Relaxed surfaces of CoMn4N5 (I4/m)

Miller indices refer to the conventional cell with roughly a = 6.5 Å, c = 4.1 Å. A slab's termination, or an adsorbate's site, needn't be the most stable one. Unless it was free, the lattice is the bulk crystal's, which may come from another functional.

A (310) slab (12 Co, 48 Mn and 60 N atoms), relaxed in r2SCAN:
120
Lattice="4.0857 0 0 0 20.8405 0 0 0 24.7751" pbc="T T F"
N 2.043 2.02 7.229
Mn 0 2.057 7.23
Co 2.043 4.184 7.188
Mn 0 6.246 7.176
N 2.043 6.306 7.214
Mn 2.043 8.367 7.219
Mn 0 10.408 7.197
N 2.043 10.415 7.238
N 0 12.44 7.229
Mn 2.043 12.477 7.23
Co 0 14.604 7.188
N 0 16.726 7.214
Mn 2.043 16.666 7.176
Mn 0 18.788 7.219
N 0 20.835 7.238
Mn 2.043 20.828 7.197
N 0 4.167 7.298
N 0 8.347 7.257
N 2.043 14.587 7.298
N 2.043 18.768 7.257
Co 0 -0.001 9.279
N 2.043 -0.001 9.35
N 0 2.11 9.319
Mn 2.043 2.09 9.255
Mn 0 4.2 9.285
N 0 6.23 9.325
Mn 2.043 6.222 9.271
Mn 0 8.33 9.316
N 2.043 8.306 9.337
N 0 10.419 9.35
Co 2.043 10.42 9.279
Mn 0 12.51 9.255
N 2.043 12.53 9.319
Mn 2.043 14.62 9.285
Mn 0 16.642 9.271
N 2.043 16.65 9.325
N 0 18.726 9.337
Mn 2.043 18.75 9.316
N 2.043 4.189 9.371
N 0 14.61 9.371
Mn 0 2.054 11.35
N 2.043 2.058 11.345
N 2.043 6.258 11.344
Mn 2.043 8.339 11.331
N 0 8.373 11.338
N 0 12.478 11.345
Mn 2.043 12.474 11.35
N 0 16.679 11.344
Mn 0 18.759 11.331
N 2.043 18.793 11.338
N 0 0.022 11.36
Mn 2.043 0.03 11.354
N 0 4.126 11.374
Mn 2.043 4.167 11.389
Co 0 6.251 11.359
N 2.043 10.442 11.36
Mn 0 10.45 11.354
N 2.043 14.546 11.374
Mn 0 14.587 11.389
Co 2.043 16.672 11.359
N 0 2.078 13.431
Co 2.043 2.085 13.416
Mn 0 4.169 13.386
N 2.043 4.21 13.401
N 0 6.279 13.43
Mn 2.043 6.282 13.426
Mn 0 8.306 13.421
N 2.043 8.315 13.415
N 0 10.384 13.437
Mn 2.043 10.418 13.444
Co 0 12.505 13.416
N 2.043 12.498 13.431
N 0 14.631 13.401
Mn 2.043 14.59 13.386
Mn 0 16.702 13.426
N 2.043 16.699 13.43
N 0 18.735 13.415
Mn 2.043 18.726 13.421
Mn 0 20.838 13.444
N 2.043 20.804 13.437
N 0 0.03 15.438
N 2.043 2.106 15.45
N 0 4.147 15.404
N 0 8.337 15.425
N 2.043 10.45 15.438
N 0 12.527 15.45
N 2.043 14.567 15.404
N 2.043 18.758 15.425
Mn 2.043 0.006 15.459
Mn 0 2.114 15.504
Mn 2.043 4.137 15.49
Mn 0 6.247 15.52
N 2.043 6.226 15.456
Co 2.043 8.337 15.496
Mn 0 10.427 15.459
Mn 2.043 12.535 15.504
Mn 0 14.557 15.49
N 0 16.647 15.456
Mn 2.043 16.667 15.52
Co 0 18.757 15.496
N 2.043 4.17 17.477
N 0 6.316 17.546
Mn 2.043 6.279 17.545
N 2.043 8.342 17.537
N 0 10.409 17.518
N 0 14.59 17.477
Mn 0 16.7 17.545
N 2.043 16.736 17.546
N 0 18.762 17.537
N 2.043 20.829 17.518
N 0 2.031 17.561
Mn 2.043 2.09 17.599
Co 0 4.152 17.588
Mn 0 8.349 17.578
Mn 2.043 10.389 17.556
Mn 0 12.51 17.599
N 2.043 12.451 17.561
Co 2.043 14.573 17.588
Mn 2.043 18.769 17.578
Mn 0 20.809 17.556

A (001) slab (6 Co, 24 Mn and 30 N atoms), relaxed in r2SCAN:
60
Lattice="6.5903 0 0 0 6.5903 0 0 0 24.4941" pbc="T T F"
Co 0 0 7.178
N 4.618 0.671 7.181
Mn 2.601 1.315 7.16
N 0.671 1.973 7.181
Mn 5.275 2.601 7.16
N 3.295 3.295 7.196
Mn 1.315 3.989 7.16
N 5.919 4.618 7.181
Mn 3.989 5.275 7.16
N 1.973 5.919 7.181
Mn 4.618 0.689 9.184
N 2.603 1.299 9.225
Mn 0.689 1.972 9.184
N 5.292 2.603 9.225
Co 3.295 3.295 9.174
N 1.299 3.987 9.225
Mn 5.901 4.618 9.184
N 3.987 5.292 9.225
Mn 1.972 5.901 9.184
N 0 0 9.254
Co 0 0 11.246
N 4.579 0.695 11.22
Mn 2.602 1.321 11.225
N 0.695 2.011 11.22
Mn 5.27 2.602 11.225
N 3.295 3.295 11.22
Mn 1.321 3.989 11.225
N 5.895 4.579 11.22
Mn 3.989 5.27 11.225
N 2.011 5.895 11.22
Co 3.295 3.295 13.248
N 0 0 13.274
Mn 4.616 0.693 13.27
N 2.6 1.284 13.274
Mn 0.693 1.974 13.27
N 5.306 2.6 13.274
N 1.284 3.99 13.274
Mn 5.897 4.616 13.27
N 3.99 5.306 13.274
Mn 1.974 5.897 13.27
N 3.295 3.295 15.24
Co 0 0 15.32
N 4.594 0.692 15.27
Mn 2.606 1.323 15.311
N 0.692 1.997 15.27
Mn 5.267 2.606 15.311
Mn 1.323 3.985 15.311
N 5.898 4.594 15.27
Mn 3.985 5.267 15.311
N 1.997 5.898 15.27
N 0 0 17.298
Mn 4.61 0.694 17.334
N 2.624 1.323 17.313
Mn 0.694 1.98 17.334
N 5.268 2.624 17.313
Co 3.295 3.295 17.316
N 1.323 3.966 17.313
Mn 5.896 4.61 17.334
N 3.966 5.268 17.313
Mn 1.98 5.896 17.334

A (100) slab (8 Co, 32 Mn and 40 N atoms, net moment 3.3 μB), relaxed in r2SCAN:
80
Lattice="4.0857 0 0 0 13.1807 0 0 0 27.4607" pbc="T T F"
Co 0 12.883 7.238
N 2.043 13.052 7.259
Mn 2.043 4.428 7.94
N 0 4.476 7.882
N 0 11.07 7.892
Mn 2.043 11.171 7.874
Mn 0 2.636 8.517
Mn 0 9.209 8.516
N 2.043 2.599 8.575
N 2.043 9.252 8.557
Mn 2.043 0.675 9.004
N 0 0.709 9.181
N 0 7.355 9.199
Mn 2.043 7.387 9.163
Mn 0 5.317 9.654
N 2.043 5.385 9.718
Mn 0 11.852 9.808
N 2.043 11.857 9.85
N 0 3.329 10.501
Co 2.043 3.305 10.464
N 0 9.92 10.544
Co 2.043 9.899 10.48
Mn 0 1.328 11.138
N 2.043 1.28 11.139
Mn 0 7.921 11.157
N 2.043 7.941 11.17
N 0 5.909 11.699
Mn 2.043 5.898 11.731
N 0 12.494 11.746
Mn 2.043 12.514 11.76
Mn 0 4.005 12.392
N 2.043 3.986 12.411
Mn 0 10.577 12.422
N 2.043 10.571 12.423
N 0 2.005 13.048
Mn 2.043 1.974 13.044
N 0 8.594 13.058
Mn 2.043 8.557 13.067
Co 0 0.004 13.742
Co 0 6.586 13.719
N 2.043 6.6 13.732
N 2.043 13.171 13.729
N 0 4.585 14.413
Mn 2.043 4.617 14.417
N 0 11.177 14.403
Mn 2.043 11.214 14.394
N 2.043 2.605 15.05
Mn 0 9.194 15.039
N 2.043 9.2 15.038
Mn 0 2.585 15.069
Mn 2.043 0.693 15.729
N 0 7.277 15.714
Mn 2.043 7.257 15.701
N 0 0.682 15.762
Mn 0 5.263 16.323
N 2.043 5.31 16.322
Mn 0 11.85 16.304
N 2.043 11.83 16.29
N 0 9.851 16.917
N 0 3.261 16.96
Co 2.043 3.286 16.997
Co 2.043 9.873 16.98
N 2.043 7.914 17.611
N 2.043 1.206 17.742
Mn 0 7.919 17.652
Mn 0 1.273 17.806
N 0 5.881 18.28
N 0 12.416 18.262
Mn 2.043 12.384 18.298
Mn 2.043 5.915 18.456
Mn 0 3.954 18.944
N 2.043 3.992 18.885
N 2.043 10.519 18.904
Mn 0 10.562 18.944
Mn 2.043 2.163 19.521
N 0 2.114 19.579
Mn 2.043 8.6 19.586
N 0 8.701 19.569
N 2.043 6.719 20.202
Co 0 6.888 20.223

A (112) slab (12 Co, 48 Mn and 60 N atoms), relaxed in r2SCAN:
120
Lattice="9.3202 0 0 0 10.1763 0 0 0 26.2502" pbc="T T F"
N 1.698 0.565 7.373
Mn 6.422 0.689 7.452
N 7.053 2.482 7.605
N 4.714 9.994 7.727
Co 0.113 10.019 7.789
Mn 2.837 9.297 7.967
N 7.484 9.269 7.978
N 0.867 3.18 8.362
Mn 5.502 3.169 8.363
N 0.944 8.35 8.367
Mn 5.565 8.361 8.361
N 3.816 2.357 8.733
Mn 8.541 2.459 8.668
N 3.748 7.58 8.725
Mn 8.408 7.569 8.684
Mn 2.008 1.737 8.782
Mn 1.896 6.722 9.053
N 6.55 6.737 9.102
Co 4.606 0.731 9.422
N 9.118 0.805 9.436
Co 4.648 5.919 9.381
N 9.318 5.92 9.475
N 2.792 5.103 9.812
Mn 7.45 5.107 9.759
N 2.748 10.1 9.824
Mn 7.425 10.059 9.814
Mn 0.934 4.18 9.999
N 5.579 4.207 10.035
Mn 0.943 9.221 10.207
N 5.593 9.252 10.235
Mn 3.722 3.386 10.419
N 8.361 3.393 10.396
Mn 3.764 8.416 10.55
N 8.428 8.382 10.614
N 1.918 2.536 10.813
Mn 6.514 2.477 10.896
N 1.909 7.55 10.974
Mn 6.542 7.52 10.954
Co 0.01 1.637 11.23
N 4.659 1.66 11.235
Co 9.311 6.696 11.29
N 4.651 6.765 11.353
Mn 2.766 0.822 11.587
N 7.381 0.764 11.617
Mn 2.77 5.874 11.633
N 7.413 5.897 11.698
N 0.921 5.008 11.991
Mn 5.561 5.001 12.026
N 0.929 10.051 12.028
Mn 5.574 10.088 12.041
N 3.732 4.195 12.338
Mn 8.414 4.188 12.363
Mn 8.416 9.248 12.396
N 3.739 9.279 12.37
Mn 1.886 3.297 12.705
N 6.571 3.312 12.759
Mn 1.889 8.367 12.798
N 6.571 8.372 12.791
N 0.005 2.459 13.093
Co 4.66 2.455 13.086
Co 4.658 7.546 13.18
N 9.313 7.542 13.174
N 2.747 1.629 13.475
Mn 7.429 1.634 13.468
N 2.747 6.689 13.507
Mn 7.432 6.704 13.561
N 5.579 0.722 13.896
Mn 0.902 0.753 13.871
Mn 0.904 5.813 13.903
N 5.587 5.806 13.928
Mn 3.757 5 14.24
Mn 3.744 10.089 14.226
N 8.389 10.126 14.238
N 8.397 4.993 14.275
N 1.905 4.104 14.568
Mn 6.548 4.127 14.633
N 1.937 9.237 14.649
Mn 6.552 9.179 14.679
N 4.668 3.236 14.914
Co 0.007 3.305 14.977
N 4.659 8.341 15.032
Co 9.308 8.364 15.037
Mn 2.776 2.48 15.312
N 7.409 2.451 15.292
Mn 2.804 7.524 15.37
N 7.4 7.465 15.453
N 0.89 1.619 15.653
Mn 5.554 1.585 15.716
Mn 5.596 6.615 15.847
N 0.958 6.608 15.87
N 3.725 0.748 16.031
Mn 8.376 0.779 16.059
N 3.738 5.794 16.232
Mn 8.384 5.82 16.267
N 6.57 10.077 16.442
Mn 1.869 4.894 16.508
N 6.526 4.898 16.455
Mn 1.893 10.118 16.452
N 0.001 4.081 16.792
N 0.2 9.196 16.831
Co 4.712 9.269 16.844
Co 4.67 4.082 16.885
N 2.768 3.263 17.165
Mn 7.422 3.279 17.213
N 5.57 2.42 17.541
N 5.503 7.644 17.533
Mn 7.311 8.264 17.485
Mn 0.91 2.432 17.582
Mn 0.777 7.541 17.597
Mn 3.754 1.64 17.905
N 8.374 1.651 17.899
Mn 3.817 6.832 17.904
N 8.452 6.821 17.905
N 1.834 0.732 18.288
Mn 6.481 0.703 18.299
N 4.604 0.006 18.539
Co 9.205 10.158 18.478
N 2.264 7.518 18.661
Mn 2.897 9.311 18.814
N 7.621 9.436 18.894
